Relaxed structures from a DFT study of an O vacancy near the interface of monoclinic HfO2(001) on amorphous SiO2

They can include metastable forms and reference structures, such as a clean host or a free molecule. Learned potentials proposed many of the starting structures, and made any amorphous part.

A periodic cell (Hf100O355Si78, charge +1, net moment 1 μB), relaxed in HSE06:
533
Lattice="11.5873 11.5557 0 -11.3424 11.5557 0 0 0 26.6217" pbc="T T T"
O -0.961 1.832 0.105
O 0.521 4.077 0.073
O 2.876 8.633 0.121
O -3.515 8.838 0.107
O 7.905 8.844 0.083
O -7.998 11.318 0.104
O 3.441 11.335 0.091
O -0.848 13.392 0.102
O 0.615 15.651 0.065
O 2.998 20.205 0.094
O 1.182 6.729 0.2
O 1.29 18.298 0.222
O -5.171 15.715 0.341
O 6.263 15.715 0.308
O -1.828 5.295 0.535
O 0.59 9.307 0.499
O -8.557 13.837 0.534
O 2.89 13.865 0.51
O 0.711 20.867 0.517
O -3.881 11.817 0.608
O 7.573 11.825 0.61
O -1.767 16.897 0.555
O -5.989 7.019 0.74
Hf -5.767 11.396 0.664
Hf 5.683 11.442 0.661
Hf 3.691 18.352 0.932
Hf -1.463 9.01 0.966
Hf -1.327 20.585 0.976
Hf 3.439 6.75 1.055
O 5.377 6.959 1.11
Hf 0.785 2.228 1.23
Hf -3.719 4.493 1.242
Hf 0.895 13.802 1.222
Hf -3.603 16.052 1.311
Hf -2.207 12.333 1.387
Hf 9.242 12.353 1.404
Hf -6.619 14.724 1.396
Hf 4.832 14.767 1.387
Hf 2.389 10.113 1.539
Hf 0.118 5.58 1.584
Hf 6.838 8.047 1.648
Hf -9.055 10.097 1.564
Hf 0.235 17.156 1.595
O 3.559 4.825 1.742
Hf -4.637 7.997 1.677
O -10.148 11.866 1.789
O 1.306 11.88 1.773
O -3.031 14.237 1.814
O 8.429 14.247 1.81
O 3.725 16.483 1.76
O -5.615 9.731 1.887
O 5.838 9.745 1.889
O -0.823 7.353 2.007
O -0.731 18.921 2.026
O -1.329 10.683 2.395
O 10.119 10.694 2.403
O -5.875 12.972 2.369
O 5.579 13.02 2.354
O -3.715 6.166 2.464
O 1.008 15.343 2.549
O 0.914 3.779 2.556
O -8.183 8.345 2.57
O 3.296 8.39 2.593
O -3.733 17.777 2.582
O -0.645 1.745 2.74
O -2.842 8.661 2.718
O 8.595 8.669 2.718
O -0.53 13.304 2.739
O 1.739 6.293 2.768
O -7.622 10.947 2.808
O 3.846 10.991 2.782
O -5.043 15.521 2.849
O 6.42 15.58 2.823
O 1.758 17.826 2.847
O -1.121 5.12 3.236
O 3.651 14.43 3.217
O -1.07 16.669 3.223
O 1.249 9.746 3.266
O -3.192 12.087 3.264
O 8.242 12.107 3.272
O -7.765 14.407 3.265
O 1.362 21.289 3.274
O -5.578 7.578 3.483
Hf 2.627 4.603 3.689
Hf -1.966 6.966 3.712
Hf 4.798 9.428 3.727
Hf -11.125 11.557 3.66
Hf 0.333 11.564 3.653
Hf -4.18 13.789 3.677
Hf 7.267 13.856 3.685
Hf 2.732 16.192 3.703
Hf -1.853 18.535 3.735
Hf -6.625 9.344 3.752
Hf -7.365 12.593 4.05
Hf 4.084 12.648 4.033
Hf 1.774 7.945 4.131
Hf -2.789 10.283 4.103
Hf 8.662 10.306 4.099
Hf 1.891 19.49 4.139
Hf -0.602 3.349 4.165
Hf -5.149 5.691 4.177
Hf -0.494 14.91 4.159
Hf -4.986 17.105 4.244
O 4.343 5.466 4.405
O -9.403 12.349 4.414
O 2.055 12.357 4.408
O -2.607 3.038 4.504
O 6.645 9.949 4.465
O -4.803 10.025 4.462
O -2.505 14.59 4.522
O 4.443 16.948 4.482
O -0.226 7.554 4.562
O -0.12 19.108 4.579
O -0.911 10.552 5.046
O 10.536 10.556 5.044
O -5.466 12.888 5.05
O 5.982 12.877 5.025
O 1.315 3.639 5.104
O -3.243 5.932 5.116
O 3.673 8.273 5.135
O 1.421 15.201 5.1
O -7.82 8.257 5.162
O -3.1 17.474 5.161
O -0.309 1.466 5.337
O 4.378 10.753 5.341
O -0.193 13.028 5.335
O 2.087 6.078 5.392
O -2.499 8.383 5.37
O -7.071 10.725 5.357
O 6.731 15.336 5.383
O -4.741 15.377 5.407
O 2.195 17.636 5.423
O -2.387 19.944 5.373
O 5.957 6.695 5.939
O 1.379 8.963 5.916
O -3.177 11.304 5.915
O 8.269 11.307 5.904
O -7.74 13.589 5.919
O 3.715 13.622 5.895
O 1.486 20.528 5.923
O -0.962 4.379 5.958
O -5.504 6.598 6.046
O -0.839 15.933 5.964
Hf 1.595 1.735 6.291
Hf -2.98 4.054 6.347
Hf -0.603 8.616 6.344
Hf -5.171 10.953 6.305
Hf 6.282 10.958 6.296
Hf 1.713 13.301 6.286
Hf 3.935 6.384 6.354
Hf -2.832 15.605 6.381
Hf 4.058 17.913 6.382
Hf -0.483 20.175 6.353
Hf 3.112 9.667 6.747
Hf -1.432 11.967 6.717
Hf 10.023 11.973 6.712
Hf -6.027 14.3 6.739
Hf 5.445 14.311 6.721
Hf 0.781 5.064 6.788
Hf -3.759 7.344 6.795
Hf -8.353 9.654 6.753
Hf 0.904 16.624 6.799
Hf -3.633 18.912 6.8
O -9.327 11.442 7.04
O 2.142 11.451 7.037
O 4.389 4.558 7.111
O -4.737 9.123 7.107
O 6.74 9.14 7.12
O -2.36 13.784 7.145
O 9.093 13.788 7.129
O 4.498 16.093 7.147
O -0.14 6.854 7.231
O -0.023 18.412 7.244
O -0.577 10.272 7.641
O -0.465 21.835 7.642
O 1.66 3.354 7.708
O 4.005 7.961 7.747
O -5.134 12.599 7.666
O 6.328 12.6 7.651
O 1.775 14.91 7.712
O -2.889 5.651 7.766
O -7.46 7.956 7.769
O -2.771 17.21 7.785
O 0.105 1.288 7.944
O -6.674 10.513 7.936
O 4.789 10.514 7.925
O 0.23 12.842 7.947
O 2.456 5.919 8.023
O -2.102 8.187 8.029
O -4.311 15.17 7.998
O 7.147 15.175 7.991
O 2.575 17.468 8.043
O -1.986 19.744 8.034
O 2.018 9.305 8.501
O -2.515 11.626 8.515
O 8.939 11.628 8.507
O -7.054 13.998 8.537
O 4.405 13.986 8.533
O 2.135 20.855 8.51
O -0.299 4.706 8.611
O 6.639 7.016 8.642
O -0.188 16.259 8.619
O -4.794 7.03 8.676
Hf -5.792 8.803 8.947
Hf 5.671 8.806 8.941
Hf -10.374 11.112 8.876
Hf 1.092 11.114 8.878
Hf -3.425 13.417 8.915
Hf 8.036 13.424 8.903
Hf 3.325 4.218 8.968
Hf 3.452 15.762 8.98
Hf -1.229 6.507 9.068
Hf -1.105 18.065 9.08
Hf -6.637 12.149 9.292
Hf 4.826 12.153 9.287
Hf 0.163 2.892 9.375
Hf -4.362 5.203 9.441
Hf -2.084 9.822 9.366
Hf 9.378 9.829 9.364
Hf 0.284 14.447 9.38
Hf -4.239 16.759 9.447
Hf 2.49 7.555 9.452
Hf 2.618 19.107 9.463
O -4.07 9.531 9.734
O 7.395 9.512 9.742
O -8.634 11.82 9.658
O 2.832 11.812 9.662
O -1.824 2.433 9.863
O 0.532 7.099 9.918
O -1.701 13.985 9.876
O -6.246 16.445 9.858
O 5.222 16.444 9.865
O 0.657 18.65 9.93
O -0.205 10.134 10.199
O 6.711 12.398 10.249
O -0.085 21.692 10.197
O 2.028 3.188 10.297
O -4.752 12.397 10.258
O 2.146 14.736 10.304
O -2.495 5.369 10.388
O -7.032 7.738 10.392
O 4.428 7.738 10.378
O -2.376 16.929 10.402
O 0.47 0.993 10.545
O -6.324 10.23 10.514
O 5.143 10.229 10.509
O 0.592 12.546 10.547
O -4.002 14.845 10.535
O 7.464 14.843 10.53
O 2.837 5.606 10.626
O 2.964 17.156 10.639
O -1.766 7.911 10.725
O -1.642 19.467 10.729
O 2.114 8.829 11.101
O -2.492 10.949 11.136
O 8.971 10.952 11.13
O -7.022 13.177 11.064
O 4.442 13.178 11.062
O 2.238 20.383 11.11
O -0.209 3.864 11.248
O -0.087 15.421 11.255
O -4.743 6.114 11.512
Hf -9.019 12.766 11.527
Hf 2.445 12.766 11.528
O -4.626 17.681 11.503
Hf -2.245 3.62 11.587
Hf 4.71 5.921 11.625
Hf -4.399 10.456 11.609
Hf 7.065 10.453 11.609
Hf -2.122 15.175 11.595
Hf 4.838 17.473 11.634
Hf 0.117 8.244 11.712
Hf 0.243 19.798 11.718
Hf -0.706 11.531 11.835
Hf 10.758 11.531 11.831
Hf -5.212 13.753 11.801
Hf 6.254 13.752 11.795
Hf -7.606 9.462 11.903
Hf 3.856 9.465 11.895
Hf 1.555 4.593 12.031
Hf 1.679 16.147 12.037
O -8.443 11.136 12.332
O 3.022 11.136 12.336
Hf -3.054 7.028 12.395
O -3.939 8.757 12.377
O 7.534 8.76 12.386
Hf -2.929 18.584 12.397
O -6.331 15.414 12.488
O 5.136 15.412 12.49
O 1.465 6.866 12.569
O 1.59 18.419 12.578
O -0.449 9.83 12.704
O -0.33 21.387 12.703
O 2.544 2.892 12.841
O -1.707 13.202 12.799
O 9.759 13.203 12.792
O 2.668 14.445 12.844
O -4.136 12.225 12.88
O 7.33 12.224 12.874
O -7.454 7.696 12.995
O 4.008 7.699 12.986
O -3.727 14.623 13.044
O 7.739 14.622 13.037
O -2.116 4.941 13.081
O -6.01 10.509 13.086
O 5.455 10.508 13.084
O -10.65 12.201 13.149
O -1.994 16.496 13.089
O -0.981 7.065 13.175
O 0.816 12.203 13.152
O -0.857 18.619 13.177
O 3.287 5.385 13.265
O 3.412 16.937 13.275
Si -7.345 14.666 13.543
Si 4.122 14.664 13.544
O 0.469 4.772 13.646
Si 2.719 6.878 13.586
O -6.563 13.158 13.595
O 4.905 13.156 13.591
Si 8.373 13.257 13.644
Si 2.844 18.43 13.594
Si -3.094 13.257 13.651
O 0.592 16.326 13.653
Si -0.881 5.575 13.937
Si -0.756 17.13 13.942
Si -6.311 11.611 14.236
Si 5.156 11.61 14.234
O 1.604 9.821 14.265
O 1.725 21.371 14.264
O -3.399 6.921 14.366
O -3.269 18.476 14.37
Si -10.641 11.274 14.465
Si 0.825 11.278 14.469
O 2.309 7.406 15.059
O -0.681 11.01 15.057
O 10.783 11.008 15.053
O -7.548 11.06 15.069
O 3.92 11.064 15.072
O -7.45 15.074 15.055
O 4.017 15.064 15.059
O 2.432 18.958 15.066
O -3.147 13.234 15.272
O 8.322 13.235 15.265
O -5.208 11.808 15.384
O 6.26 11.81 15.38
O -1.06 5.37 15.534
Si 1.62 8.798 15.535
O -0.932 16.927 15.539
Si 1.74 20.35 15.536
O -2.492 9.09 15.556
O 8.968 9.093 15.563
O -9.836 11.955 15.715
O 1.63 11.958 15.719
Si -3.241 7.652 15.777
Si -3.114 19.206 15.782
O 0.077 8.643 15.96
Si -1.109 9.762 16.011
O 0.195 20.194 15.956
Si -0.987 21.318 16.011
Si -4.456 12.943 16.237
Si 7.014 12.945 16.232
Si -8.569 11.124 16.302
Si 2.899 11.128 16.304
O -4.696 7.866 16.421
O 6.772 7.85 16.425
O -5.348 14.296 16.434
O 6.125 14.299 16.433
Si -6.741 15.138 16.491
Si 4.731 15.139 16.492
O -9.006 9.595 16.675
O 2.463 9.597 16.675
O 4.77 5.157 16.783
O 4.893 16.716 16.777
O -2.446 6.868 16.979
O -2.313 18.428 16.985
Si -1.217 5.83 17.074
Si -1.086 17.388 17.078
O -1.235 10.312 17.506
O 10.242 10.316 17.505
O -7.817 14.521 17.511
O 3.66 14.525 17.518
O 0.141 6.553 17.569
O 4.568 7.71 17.646
O -7.936 11.878 17.565
O 3.528 11.881 17.57
O 0.275 18.106 17.574
O -6.89 7.708 17.66
O -4.143 12.334 17.698
O 7.329 12.333 17.691
Si -5.383 8.318 17.792
Si 6.075 8.319 17.785
Si 4.19 6.154 17.925
O -5.151 9.904 17.888
O 6.313 9.905 17.866
Si 4.322 17.705 17.931
O 2.611 5.999 18.11
O 2.744 17.548 18.13
O -1.451 4.663 18.216
O -1.322 16.219 18.217
Si -8.272 13.246 18.372
Si 3.2 13.251 18.377
O 1.498 1.705 18.698
Si -4.433 11.088 18.721
Si 7.033 11.082 18.708
O 1.627 13.276 18.703
Si 1.193 6.362 18.769
Si 1.323 17.915 18.78
Si -1.4 10.587 19.073
Si 10.065 10.582 19.072
O -4.809 7.692 19.187
O 6.634 7.706 19.192
O 4.954 5.674 19.262
O 5.099 17.216 19.258
O -2.995 10.699 19.375
O 8.468 10.686 19.364
O -0.594 11.931 19.437
O 10.861 11.927 19.448
O 1.32 7.71 19.63
O 1.449 19.265 19.638
Si -0.755 4.37 19.683
O 0.652 5.171 19.717
O -7.373 13.283 19.694
O 4.101 13.285 19.698
Si -0.634 15.927 19.688
O 0.773 16.73 19.728
Si 0.383 1.463 19.851
O -0.717 9.39 19.928
O -5.508 11.401 19.881
O 5.957 11.392 19.868
Si 0.51 13.023 19.852
O -0.594 20.939 19.925
O -0.447 2.827 19.997
O -0.324 14.385 20.006
Si -5.324 6.433 20.055
Si 6.119 6.446 20.058
O -4.087 5.451 20.327
O -3.983 17.021 20.322
Si 0.726 8.914 20.496
O -9.644 10.117 20.462
O 1.823 10.115 20.455
Si 0.849 20.469 20.5
Si -6.527 12.348 20.69
Si 4.945 12.339 20.686
O -1.674 4.856 20.926
O -1.565 16.417 20.92
O -10.16 12.55 21.202
O 1.31 12.547 21.2
O -6.003 6.826 21.483
O 5.442 6.837 21.487
O -5.525 13.29 21.521
O 5.953 13.264 21.528
Si -3.028 16.582 21.544
Si -3.139 5.004 21.552
Si -9.268 11.234 21.586
Si 2.203 11.23 21.58
O -7.665 11.547 21.558
O 3.807 11.537 21.55
O -6.149 15.767 22.005
O 5.345 15.753 21.984
O 0.551 8.476 22.052
O 7.868 15.142 22.146
O 0.668 20.033 22.055
O -3.616 15.173 22.151
Si -5.114 14.576 22.377
Si 6.366 14.558 22.372
Si 5.02 5.719 22.576
Si 5.151 17.256 22.56
O -3.17 6.173 22.698
O -3.045 17.77 22.673
O -9.752 10.606 23.025
O 1.727 10.601 23.02
O 3.655 17.375 23.097
O 3.549 5.866 23.167
Si 0.763 9.327 23.406
Si 0.867 20.888 23.409
O -5.333 17.406 23.848
O -5.474 5.835 23.854
O -5.291 14.044 23.907
O 6.171 14.049 23.907
Si -4.074 6.591 23.99
O -0.665 9.807 23.97
Si -3.951 18.193 23.961
O -0.57 21.366 23.956
O 7.098 8.202 24.218
O -4.336 8.155 24.255
O -1.209 12.252 24.33
O 10.271 12.259 24.335
O -0.162 2.972 24.421
O 1.733 4.736 24.436
O -0.11 14.546 24.421
O 1.803 16.265 24.377
O -3.17 10.397 24.49
O 8.279 10.436 24.488
Si 3.252 5.21 24.626
O 1.36 8.402 24.592
O -7.812 12.994 24.604
O 3.644 12.992 24.586
Si 3.322 16.74 24.554
O 1.45 19.965 24.602
O -0.766 5.468 24.766
Si -1.647 10.76 24.799
Si 9.809 10.772 24.797
O -0.67 17.053 24.785
Si -6.536 13.994 24.909
Si 4.914 13.999 24.895
O 4.232 15.449 24.941
O -7.195 15.453 24.971
Si 0.349 4.358 25.083
Si 0.43 15.923 25.075
Si -0.348 1.606 25.212
Si -0.252 13.17 25.202
O -3.326 6.011 25.313
Si -4.177 9.402 25.287
Si 7.258 9.44 25.261
O -3.218 17.638 25.296
O -5.508 10.186 25.708
O 5.933 10.219 25.704
O -10.203 12.61 25.698
O 1.246 12.634 25.671
O 3.562 17.791 25.699
Si -1.785 6.197 25.777
O 3.528 6.23 25.792
Si -1.69 17.786 25.79
O -1.32 7.7 26.011
Si -8.568 12.642 25.994
Si 2.877 12.66 25.977
O -1.211 19.285 26.027
Si 1.39 8.213 26.187
Si 1.502 19.772 26.196
O -1.49 10.762 26.419
O 9.961 10.763 26.418
O -6.125 13.385 26.377
O 5.318 13.394 26.367
